Relaxed structures: P21/c SrBiO3(10-1) on F-43m ZnTe(110)

1 cell of SrBiO3(10-1) on 2 of ZnTe(110), with [010] along [001]; the film is strained by +1.5% and −0.6% in the plane and −0.2% along its normal. The learned potential PET-MAD placed the film on the substrate, for up to three pairs of terminations. DFT then relaxed up to 6 Å on each side of the interface, with the rest of the substrate held and the rest of the film rigid, and the same atoms of each slab alone.

The interface (16 Bi, 48 O, 16 Sr, 18 Te and 18 Zn atoms), relaxed in r2SCAN+rVV10:
116
Lattice="0 6.0853 0 -8.606 0 0 0 0 56" pbc="T T F"
Te -6.458 4.4 7.118
Te -2.155 4.4 7.118
Zn -4.308 5.62 7.846
Zn -0.005 5.62 7.846
Zn -6.456 3.059 9.379
Zn -2.153 3.059 9.379
Te -4.306 1.528 9.483
Te -0.003 1.528 9.483
Te -6.454 4.547 11.587
Te -2.151 4.547 11.587
Zn -4.302 6.075 11.63
Zn 0.001 6.075 11.63
Te -4.303 1.521 13.753
Te 0 1.521 13.753
Zn -6.455 3.043 13.753
Zn -2.151 3.043 13.753
Zn -4.303 0 15.904
Zn 0 0 15.904
Te -6.455 4.564 15.904
Te -2.151 4.564 15.904
Te -4.303 1.521 18.056
Te 0 1.521 18.056
Zn -6.455 3.043 18.056
Zn -2.151 3.043 18.056
Zn -4.325 0.006 20.216
Te -6.457 4.55 20.229
Te -2.16 4.599 20.155
Zn -8.595 6.082 20.205
Te -0.026 1.533 22.338
Zn -2.167 3.074 22.262
Te -4.294 1.523 22.372
Zn -6.457 3.006 22.382
Te -6.47 4.758 24.374
Zn -0.237 0.134 24.532
Te -2.175 4.382 24.47
Zn -4.133 0.068 24.551
O -6.419 3.868 26.122
O -0.176 0.8 26.293
O -4.14 0.667 26.376
Sr -6.493 1.594 27.229
Sr -2.152 1.859 27.293
Bi -0.013 4.708 27.328
Bi -4.147 4.753 27.452
O -2.099 4.488 28.094
O -8.031 2.966 28.625
O -4.729 2.771 28.66
O -7.793 5.885 28.845
O -4.678 5.769 29.233
O -2.241 1.285 29.674
Sr -6.439 4.289 30.246
Bi -4.259 1.549 30.303
Bi -8.503 1.556 30.255
Sr -2.143 4.909 30.534
O -6.3 1.73 30.92
O -3.749 3.24 31.465
O -0.397 3.398 31.543
O -3.829 0.34 32.025
O -0.478 0.208 32.172
O -6.542 4.789 32.674
Sr -2.131 1.807 33.195
Sr -6.421 1.198 33.349
Bi -8.579 4.546 33.271
Bi -4.275 4.547 33.271
O -2.013 4.308 33.867
O -8.071 2.8 34.374
O -4.718 2.665 34.516
O -8.164 5.689 35.001
O -4.759 5.849 35.126
O -2.238 1.25 35.631
Bi -8.582 1.503 36.231
Bi -4.277 1.503 36.233
Sr -6.438 4.238 36.15
Sr -2.112 4.851 36.31
O -6.316 1.763 36.835
O -3.799 3.242 37.34
O -0.397 3.398 37.465
O -3.829 0.34 37.947
O -0.479 0.208 38.093
O -6.542 4.789 38.595
Sr -2.131 1.807 39.116
Bi -8.579 4.546 39.193
Bi -4.275 4.547 39.193
Sr -6.421 1.198 39.27
O -2.014 4.308 39.788
O -8.071 2.8 40.295
O -4.718 2.665 40.437
O -8.164 5.689 40.923
O -4.759 5.849 41.047
O -2.238 1.25 41.552
Sr -6.438 4.238 42.072
Bi -8.582 1.503 42.153
Bi -4.277 1.503 42.154
Sr -2.112 4.851 42.231
O -6.316 1.763 42.756
O -3.799 3.242 43.261
O -0.397 3.398 43.386
O -3.829 0.34 43.868
O -0.479 0.208 44.015
O -6.547 4.72 44.512
Sr -2.14 1.78 45.078
Bi -8.595 4.541 45.13
Bi -4.32 4.55 45.103
Sr -6.541 1.169 45.169
O -2.044 4.296 45.686
O -4.612 2.498 46.024
O -8.29 2.637 46.172
O -8.124 5.753 46.712
O -4.558 5.911 47.013
O -2.265 1.405 47.826
Bi -4.364 1.787 47.927
Sr -2.164 4.885 48.059
Bi -8.584 1.922 48.185
Sr -6.479 4.873 48.344
O -6.374 1.441 48.516
O -4.234 3.639 48.774
O -0.085 3.834 48.893

The strained slab of P21/c SrBiO3(10-1) alone (16 Bi, 48 O and 16 Sr atoms), relaxed in r2SCAN+rVV10:
80
Lattice="0 6.0853 0 -8.606 0 0 0 0 35.84" pbc="T T F"
O -4.175 0.805 6.74
O -0.022 0.572 6.861
O -6.492 4.476 7.153
Sr -6.382 1.84 7.293
Bi -4.274 4.973 7.438
Sr -2.084 1.859 7.574
Bi -8.497 4.829 7.729
O -1.99 4.466 7.872
O -8.332 2.874 8.566
O -4.733 2.725 8.937
O -4.562 5.671 9.449
O -8.236 5.542 9.623
O -2.202 1.258 9.931
Bi -8.556 1.491 10.544
Bi -4.261 1.494 10.505
Sr -6.326 4.202 10.461
Sr -2.129 4.804 10.543
O -6.308 1.667 11.123
O -3.76 3.214 11.675
O -0.4 3.403 11.74
O -3.832 0.344 12.222
O -0.482 0.212 12.369
O -6.545 4.794 12.871
Sr -2.134 1.812 13.392
Sr -6.425 1.203 13.546
Bi -8.582 4.551 13.468
Bi -4.278 4.551 13.468
O -2.017 4.312 14.064
O -8.075 2.804 14.571
O -4.721 2.67 14.713
O -8.167 5.694 15.198
O -4.762 5.854 15.322
O -2.241 1.255 15.828
Sr -6.441 4.243 16.347
Bi -8.585 1.508 16.428
Bi -4.28 1.508 16.43
Sr -2.116 4.856 16.507
O -6.319 1.768 17.032
O -3.802 3.247 17.537
O -0.4 3.403 17.662
O -3.832 0.344 18.144
O -0.482 0.212 18.29
O -6.545 4.794 18.792
Sr -2.135 1.812 19.313
Bi -8.582 4.551 19.39
Bi -4.278 4.551 19.39
Sr -6.425 1.203 19.467
O -2.017 4.312 19.985
O -8.075 2.804 20.492
O -4.721 2.67 20.634
O -8.167 5.694 21.12
O -4.762 5.854 21.244
O -2.241 1.255 21.749
Bi -8.585 1.508 22.35
Sr -6.441 4.243 22.269
Bi -4.28 1.508 22.351
Sr -2.116 4.856 22.428
O -6.319 1.768 22.953
O -3.802 3.247 23.458
O -0.4 3.403 23.583
O -3.833 0.344 24.065
O -0.482 0.212 24.212
O -6.55 4.725 24.709
Sr -2.143 1.785 25.275
Bi -8.598 4.546 25.327
Bi -4.323 4.555 25.3
Sr -6.544 1.174 25.366
O -2.047 4.301 25.883
O -4.615 2.502 26.221
O -8.294 2.642 26.369
O -8.127 5.758 26.909
O -4.561 5.915 27.21
O -2.268 1.41 28.023
Bi -4.367 1.791 28.124
Sr -2.167 4.889 28.256
Bi -8.587 1.927 28.382
Sr -6.482 4.878 28.541
O -6.377 1.445 28.713
O -4.237 3.644 28.971
O -0.088 3.839 29.09

The interface (16 Bi, 48 O, 16 Sr, 18 Te and 18 Zn atoms), relaxed in r2SCAN+rVV10:
116
Lattice="0 6.0853 0 -8.606 0 0 0 0 56" pbc="T T F"
Te -6.458 4.4 6.906
Te -2.155 4.4 6.906
Zn -4.308 5.62 7.634
Zn -0.005 5.62 7.634
Zn -6.456 3.059 9.167
Zn -2.153 3.059 9.167
Te -4.306 1.528 9.271
Te -0.003 1.528 9.271
Te -6.454 4.547 11.375
Te -2.151 4.547 11.375
Zn -4.302 6.075 11.418
Zn 0.001 6.075 11.418
Te -4.303 1.521 13.541
Te 0 1.521 13.541
Zn -6.455 3.043 13.541
Zn -2.151 3.043 13.541
Zn -4.303 0 15.693
Zn 0 0 15.693
Te -6.455 4.564 15.693
Te -2.151 4.564 15.693
Te -4.303 1.521 17.844
Te 0 1.521 17.844
Zn -6.455 3.043 17.844
Zn -2.151 3.043 17.844
Te -6.451 4.549 19.991
Te -2.144 4.56 20.022
Zn -8.581 6.072 19.977
Zn -4.318 6.058 19.974
Te -8.513 1.544 22.087
Te -4.375 1.501 22.109
Zn -2.158 2.834 22.056
Zn -6.418 3.172 22.239
Te -2.18 4.596 23.976
Zn -8.572 6.042 24.126
Zn -4.301 0.145 24.329
Te -6.409 4.537 24.462
O -2.109 3.904 25.818
O -0.407 0.553 25.86
O -3.847 0.768 26.037
Bi -1.944 1.649 26.835
Bi -6.524 1.709 26.997
Sr -4.096 4.69 27.317
Sr -0.122 4.714 27.32
O -8.344 2.331 27.85
O -6.267 5.992 28.112
O -2.326 0.072 28.419
O -5.537 2.913 28.425
O -2.439 3.29 28.922
O -8.6 4.766 29.764
Sr -4.074 1.68 29.97
Bi -6.393 4.924 30.089
Bi -2.081 4.925 30.149
Sr -0.005 2.17 30.227
O -4.119 5.216 30.645
O -1.644 0.583 31.235
O -6.849 0.655 31.325
O -1.675 3.682 31.806
O -6.931 3.551 31.953
O -4.388 2.047 32.455
Sr -8.584 5.15 32.976
Bi -6.426 1.803 33.053
Bi -2.121 1.804 33.053
Sr -4.268 4.541 33.13
O -8.466 1.565 33.648
O -5.918 0.057 34.155
O -2.564 6.008 34.297
O -6.01 2.947 34.782
O -2.605 3.107 34.907
O -0.084 4.593 35.412
Sr -4.285 1.495 35.932
Bi -6.428 4.846 36.013
Bi -2.123 4.846 36.014
Sr -8.565 2.108 36.091
O -4.162 5.106 36.616
O -1.645 0.5 37.121
O -6.849 0.655 37.246
O -1.675 3.682 37.728
O -6.931 3.551 37.875
O -4.388 2.047 38.377
Sr -8.584 5.15 38.898
Bi -6.426 1.803 38.974
Bi -2.121 1.804 38.974
Sr -4.268 4.541 39.052
O -8.466 1.565 39.57
O -5.918 0.057 40.077
O -2.565 6.008 40.219
O -6.01 2.947 40.704
O -2.605 3.107 40.828
O -0.084 4.593 41.334
Sr -4.285 1.495 41.853
Bi -6.428 4.846 41.934
Bi -2.123 4.846 41.935
Sr -8.565 2.108 42.013
O -4.162 5.106 42.538
O -1.645 0.5 43.043
O -6.849 0.655 43.168
O -1.676 3.682 43.65
O -6.931 3.551 43.796
O -4.379 1.979 44.308
Sr -8.548 5.143 44.821
Bi -2.104 1.728 44.929
Bi -6.421 1.814 44.876
Sr -4.305 4.567 44.992
O -8.478 1.645 45.456
O -6.196 5.974 45.81
O -2.243 5.709 45.859
O -5.937 3.033 46.485
O -8.44 4.713 47.25
O -2.353 2.983 47.449
Bi -2.146 5.024 47.838
Bi -6.429 5.115 47.802
O -4.317 5.425 47.837
Sr -8.324 2.331 47.878
Sr -4.691 2.046 48.322
O -6.729 0.78 48.717
O -6.446 3.581 49.102

The strained slab of P21/c SrBiO3(10-1) alone (16 Bi, 48 O and 16 Sr atoms), relaxed in r2SCAN+rVV10:
80
Lattice="0 6.0853 0 -8.606 0 0 0 0 38.4" pbc="T T F"
O -2.019 0.655 7.581
O -2.047 3.928 8.023
Sr -3.925 5.446 8.387
Bi -6.477 1.998 8.879
Bi -2.148 2.152 8.915
Sr -0.302 5.417 8.864
O -4.25 1.87 8.996
O -6.377 6.026 9.174
O -0.114 1.788 9.448
O -2.499 0.003 10.261
O -6.317 2.668 10.85
O -2.377 2.922 10.907
O -0.057 4.679 11.28
Sr -4.269 1.495 11.714
Bi -6.476 4.74 11.803
Sr -0.029 2.069 11.914
Bi -2.126 4.847 11.862
O -4.169 5.005 12.393
O -1.62 0.443 13.039
O -6.844 0.65 13.041
O -1.67 3.677 13.523
O -6.926 3.546 13.669
O -4.383 2.042 14.171
Sr -8.578 5.145 14.692
Bi -6.42 1.798 14.769
Bi -2.116 1.799 14.769
Sr -4.262 4.536 14.846
O -8.46 1.56 15.364
O -5.912 0.052 15.871
O -2.559 6.003 16.013
O -6.005 2.941 16.499
O -2.6 3.102 16.623
O -0.079 4.588 17.128
Sr -4.279 1.49 17.648
Bi -6.423 4.841 17.729
Bi -2.118 4.841 17.73
Sr -8.559 2.103 17.807
O -4.157 5.101 18.332
O -1.64 0.495 18.837
O -6.844 0.65 18.962
O -1.67 3.677 19.444
O -6.926 3.546 19.591
O -4.383 2.042 20.093
Sr -8.578 5.145 20.614
Bi -6.42 1.798 20.69
Bi -2.116 1.799 20.69
Sr -4.262 4.536 20.768
O -8.46 1.56 21.286
O -5.912 0.052 21.793
O -2.559 6.003 21.935
O -6.005 2.941 22.42
O -2.6 3.102 22.545
O -0.079 4.588 23.05
Sr -4.279 1.49 23.569
Sr -8.559 2.103 23.729
Bi -6.423 4.841 23.65
Bi -2.118 4.841 23.652
O -4.157 5.101 24.254
O -1.64 0.495 24.759
O -6.844 0.65 24.884
O -1.67 3.677 25.366
O -6.926 3.546 25.512
O -4.373 1.974 26.024
Sr -8.543 5.138 26.537
Bi -2.099 1.723 26.645
Bi -6.415 1.808 26.592
Sr -4.3 4.562 26.708
O -8.473 1.64 27.172
O -6.191 5.969 27.526
O -2.237 5.703 27.575
O -5.932 3.028 28.201
O -8.435 4.708 28.966
O -2.348 2.978 29.165
Bi -6.424 5.11 29.518
Sr -8.319 2.326 29.594
Bi -2.14 5.019 29.554
O -4.311 5.419 29.552
Sr -4.685 2.041 30.038
O -6.724 0.774 30.433
O -6.441 3.576 30.818
